Relaxed crystal structures

CoGaB (I4/mmm), relaxed in r2SCAN:
{"group": "I4/mmm", "cell": {"a": 3.209, "c": 12.176}, "sites": [["Co", "4e", 0, 0, 0.0976], ["Ga", "4e", 0, 0, 0.314], ["B", "4c", 0, 0.5, 0]]}

CoGaB (Pmma), relaxed in r2SCAN:
{"group": "Pmma", "cell": {"a": 3.033, "b": 2.819, "c": 53.964}, "sites": [["Co", "2e", 0.25, 0, 0.7824], ["Co", "2f", 0.25, 0.5, 0.8495], ["Co", "2e", 0.25, 0, 0.9156], ["Co", "2f", 0.25, 0.5, 0.9817], ["Co", "2e", 0.25, 0, 0.0477], ["Co", "2f", 0.25, 0.5, 0.1138], ["Co", "2e", 0.25, 0, 0.1798], ["B", "2f", 0.25, 0.5, 0.8114], ["B", "2e", 0.25, 0, 0.8776], ["B", "2f", 0.25, 0.5, 0.9436], ["B", "2e", 0.25, 0, 0.0097], ["B", "2f", 0.25, 0.5, 0.0757], ["B", "2e", 0.25, 0, 0.1417], ["B", "2f", 0.25, 0.5, 0.2067], ["Ga", "2f", 0.25, 0.5, 0.2482], ["Ga", "2e", 0.25, 0, 0.3247], ["Ga", "2f", 0.25, 0.5, 0.401], ["Ga", "2e", 0.25, 0, 0.479], ["Ga", "2f", 0.25, 0.5, 0.5571], ["Ga", "2e", 0.25, 0, 0.6345], ["Ga", "2f", 0.25, 0.5, 0.711]]}

CoGaB (Pmma), relaxed in r2SCAN:
{"group": "Pmma", "cell": {"a": 3.036, "b": 2.814, "c": 100.997}, "sites": [["Co", "2f", 0.25, 0.5, 0.7778], ["Co", "2e", 0.25, 0, 0.8137], ["Co", "2f", 0.25, 0.5, 0.849], ["Co", "2e", 0.25, 0, 0.8843], ["Co", "2f", 0.25, 0.5, 0.9196], ["Co", "2e", 0.25, 0, 0.9549], ["Co", "2f", 0.25, 0.5, 0.9902], ["Co", "2e", 0.25, 0, 0.0255], ["Co", "2f", 0.25, 0.5, 0.0608], ["Co", "2e", 0.25, 0, 0.0961], ["Co", "2f", 0.25, 0.5, 0.1314], ["Co", "2e", 0.25, 0, 0.1667], ["Co", "2f", 0.25, 0.5, 0.202], ["B", "2e", 0.25, 0, 0.7933], ["B", "2f", 0.25, 0.5, 0.8287], ["B", "2e", 0.25, 0, 0.864], ["B", "2f", 0.25, 0.5, 0.8993], ["B", "2e", 0.25, 0, 0.9346], ["B", "2f", 0.25, 0.5, 0.9699], ["B", "2e", 0.25, 0, 0.0052], ["B", "2f", 0.25, 0.5, 0.0405], ["B", "2e", 0.25, 0, 0.0758], ["B", "2f", 0.25, 0.5, 0.1111], ["B", "2e", 0.25, 0, 0.1464], ["B", "2f", 0.25, 0.5, 0.1817], ["B", "2e", 0.25, 0, 0.2164], ["Ga", "2e", 0.25, 0, 0.2385], ["Ga", "2f", 0.25, 0.5, 0.2796], ["Ga", "2e", 0.25, 0, 0.3207], ["Ga", "2f", 0.25, 0.5, 0.3627], ["Ga", "2e", 0.25, 0, 0.4047], ["Ga", "2f", 0.25, 0.5, 0.4467], ["Ga", "2e", 0.25, 0, 0.4887], ["Ga", "2f", 0.25, 0.5, 0.5309], ["Ga", "2e", 0.25, 0, 0.5728], ["Ga", "2f", 0.25, 0.5, 0.6148], ["Ga", "2e", 0.25, 0, 0.6568], ["Ga", "2f", 0.25, 0.5, 0.6984], ["Ga", "2e", 0.25, 0, 0.7396]]}

CoGaB (P2/c), relaxed in r2SCAN:
{"group": "P2/c", "cell": {"a": 4.196, "b": 44.945, "c": 4.223, "beta": 88.01}, "sites": [["Co", "2e", 0, 0.0174, 0.25], ["Co", "2f", 0.5, 0.9826, 0.25], ["Co", "4g", 0.75, 0.0609, 0], ["Co", "4g", 0.2501, 0.0957, 0], ["Co", "2e", 0, 0.8608, 0.25], ["Co", "2f", 0.5, 0.1392, 0.25], ["Co", "2e", 0, 0.1739, 0.25], ["Co", "2f", 0.5, 0.8259, 0.25], ["Co", "4g", 0.7527, 0.219, 0.0047], ["B", "2e", 0, 0.9722, 0.25], ["B", "2f", 0.5, 0.0278, 0.25], ["B", "4g", 0.25, 0.0505, 0], ["B", "4g", 0.75, 0.1061, -0.0001], ["B", "2e", 0, 0.1287, 0.25], ["B", "2f", 0.5, 0.8713, 0.25], ["B", "2e", 0, 0.8155, 0.25], ["B", "2f", 0.5, 0.1844, 0.25], ["B", "4g", 0.2501, 0.2053, 0.0002], ["Ga", "4g", 0.2531, 0.2539, 0.9876], ["Ga", "4g", 0.2518, 0.3077, 0.0638], ["Ga", "4g", 0.7489, 0.3424, 0.9355], ["Ga", "4g", 0.7517, 0.3956, 0.071], ["Ga", "4g", 0.2487, 0.4299, 0.9292], ["Ga", "4g", 0.2514, 0.4829, 0.0716]]}

CoGaB (C2/c), relaxed in r2SCAN:
{"group": "C2/c", "cell": {"a": 4.028, "b": 31.377, "c": 4.038, "beta": 93.41}, "sites": [["Co", "4c", 0.25, 0.25, 0], ["Co", "4e", 0, 0.0762, 0.25], ["Co", "4e", 0, 0.1711, 0.25], ["Co", "4e", 0, 0.3259, 0.25], ["Ga", "4e", 0, 0.5311, 0.25], ["Ga", "4e", 0, 0.6183, 0.25], ["Ga", "4e", 0, 0.8797, 0.25], ["Ga", "4e", 0, 0.9632, 0.25], ["B", "4e", 0, 0.6927, 0.25], ["B", "4e", 0, 0.8068, 0.25], ["B", "8f", 0.2473, 0.2223, 0.4965]]}

CoGaB (Immm), relaxed in r2SCAN:
{"group": "Immm", "cell": {"a": 2.825, "b": 2.995, "c": 96.505}, "sites": [["Co", "4i", 0, 0, 0.1463], ["Co", "4i", 0, 0, 0.2212], ["Co", "4i", 0, 0, 0.2953], ["Co", "4j", 0.5, 0, 0.1841], ["Co", "4j", 0.5, 0, 0.2582], ["Co", "4j", 0.5, 0, 0.3324], ["Ga", "4i", 0, 0, 0.0135], ["Ga", "4i", 0, 0, 0.0816], ["Ga", "4i", 0, 0, 0.1089], ["Ga", "4i", 0, 0, 0.371], ["Ga", "4i", 0, 0, 0.4389], ["Ga", "4i", 0, 0, 0.4663], ["B", "4i", 0, 0, 0.1998], ["B", "4i", 0, 0, 0.274], ["B", "4i", 0, 0, 0.3475], ["B", "4j", 0.5, 0, 0.1627], ["B", "4j", 0.5, 0, 0.2369], ["B", "4j", 0.5, 0, 0.311]]}

CoGaB (Pmma), relaxed in r2SCAN:
{"group": "Pmma", "cell": {"a": 3.023, "b": 2.814, "c": 102.54}, "sites": [["Co", "2f", 0.25, 0.5, 0.7807], ["Co", "2e", 0.25, 0, 0.8162], ["Co", "2f", 0.25, 0.5, 0.8511], ["Co", "2e", 0.25, 0, 0.8859], ["Co", "2f", 0.25, 0.5, 0.9207], ["Co", "2e", 0.25, 0, 0.9555], ["Co", "2f", 0.25, 0.5, 0.9903], ["Co", "2e", 0.25, 0, 0.0252], ["Co", "2f", 0.25, 0.5, 0.06], ["Co", "2e", 0.25, 0, 0.0948], ["Co", "2f", 0.25, 0.5, 0.1296], ["Co", "2e", 0.25, 0, 0.1644], ["Co", "2f", 0.25, 0.5, 0.1993], ["B", "2e", 0.25, 0, 0.7961], ["B", "2f", 0.25, 0.5, 0.831], ["B", "2e", 0.25, 0, 0.8658], ["B", "2f", 0.25, 0.5, 0.9007], ["B", "2e", 0.25, 0, 0.9355], ["B", "2f", 0.25, 0.5, 0.9703], ["B", "2e", 0.25, 0, 0.0051], ["B", "2f", 0.25, 0.5, 0.0399], ["B", "2e", 0.25, 0, 0.0747], ["B", "2f", 0.25, 0.5, 0.1096], ["B", "2e", 0.25, 0, 0.1444], ["B", "2f", 0.25, 0.5, 0.1792], ["B", "2e", 0.25, 0, 0.2133], ["Ga", "2e", 0.25, 0, 0.2349], ["Ga", "2e", 0.25, 0, 0.2591], ["Ga", "2f", 0.25, 0.5, 0.723], ["Ga", "2f", 0.25, 0.5, 0.2991], ["Ga", "2f", 0.25, 0.5, 0.6788], ["Ga", "2e", 0.25, 0, 0.3403], ["Ga", "2e", 0.25, 0, 0.6375], ["Ga", "2e", 0.25, 0, 0.3845], ["Ga", "2f", 0.25, 0.5, 0.5964], ["Ga", "2f", 0.25, 0.5, 0.4257], ["Ga", "2f", 0.25, 0.5, 0.5522], ["Ga", "2e", 0.25, 0, 0.467], ["Ga", "2e", 0.25, 0, 0.511]]}

CoGaB (P21/m), relaxed in r2SCAN:
{"group": "P2_1/m", "cell": {"a": 3.876, "b": 3.026, "c": 73.23, "beta": 87.96}, "sites": [["Co", "2e", 0.7584, 0.25, 0.8011], ["Co", "2e", 0.9835, 0.25, 0.8368], ["Co", "2e", 0.7126, 0.25, 0.872], ["Co", "2e", 0.9354, 0.25, 0.9072], ["Co", "2e", 0.6657, 0.25, 0.9423], ["Co", "2e", 0.8881, 0.25, 0.9774], ["Co", "2e", 0.6187, 0.25, 0.0125], ["Co", "2e", 0.841, 0.25, 0.0475], ["Co", "2e", 0.5718, 0.25, 0.0826], ["Co", "2e", 0.7937, 0.25, 0.1177], ["Co", "2e", 0.5244, 0.25, 0.1528], ["Co", "2e", 0.7456, 0.25, 0.188], ["Co", "2e", 0.492, 0.25, 0.2244], ["B", "2e", 0.2712, 0.25, 0.7912], ["B", "2e", 0.491, 0.25, 0.8267], ["B", "2e", 0.2178, 0.25, 0.8619], ["B", "2e", 0.4441, 0.25, 0.897], ["B", "2e", 0.1705, 0.25, 0.9321], ["B", "2e", 0.3969, 0.25, 0.9672], ["B", "2e", 0.1236, 0.25, 0.0023], ["B", "2e", 0.3498, 0.25, 0.0373], ["B", "2e", 0.0766, 0.25, 0.0724], ["B", "2e", 0.3025, 0.25, 0.1075], ["B", "2e", 0.0292, 0.25, 0.1426], ["B", "2e", 0.2554, 0.25, 0.1777], ["B", "2e", -0.0123, 0.25, 0.2126], ["Ga", "2e", 0.4779, 0.25, 0.2587], ["Ga", "2e", 0.9129, 0.25, 0.3062], ["Ga", "2e", 0.8839, 0.25, 0.346], ["Ga", "2e", 0.8505, 0.25, 0.3868], ["Ga", "2e", 0.817, 0.25, 0.4279], ["Ga", "2e", 0.779, 0.25, 0.4689], ["Ga", "2e", 0.7404, 0.25, 0.5104], ["Ga", "2e", 0.7022, 0.25, 0.5514], ["Ga", "2e", 0.6658, 0.25, 0.5927], ["Ga", "2e", 0.6325, 0.25, 0.6342], ["Ga", "2e", 0.5983, 0.25, 0.6758], ["Ga", "2e", 1.0289, 0.25, 0.7243], ["Ga", "2e", 1.0103, 0.25, 0.7626]]}

CoGaB (C2/m), relaxed in r2SCAN:
{"group": "C2/m", "cell": {"a": 15.879, "b": 2.913, "c": 11.401, "beta": 92.27}, "sites": [["Co", "4i", 0.0091, 0, 0.3943], ["Co", "4i", 0.3207, 0, 0.8943], ["Co", "4i", 0.3236, 0, 0.1208], ["Co", "4i", 0.3447, 0, 0.5701], ["Ga", "4i", 0.0762, 0, 0.9952], ["Ga", "4i", 0.116, 0, 0.2491], ["Ga", "4i", 0.2206, 0, 0.7191], ["Ga", "4i", 0.4446, 0, 0.245], ["B", "4i", 0.1145, 0, 0.5422], ["B", "4i", 0.2187, 0, 0.9977], ["B", "4i", 0.2207, 0, 0.5259], ["B", "4i", 0.4464, 0, 0.4743]]}
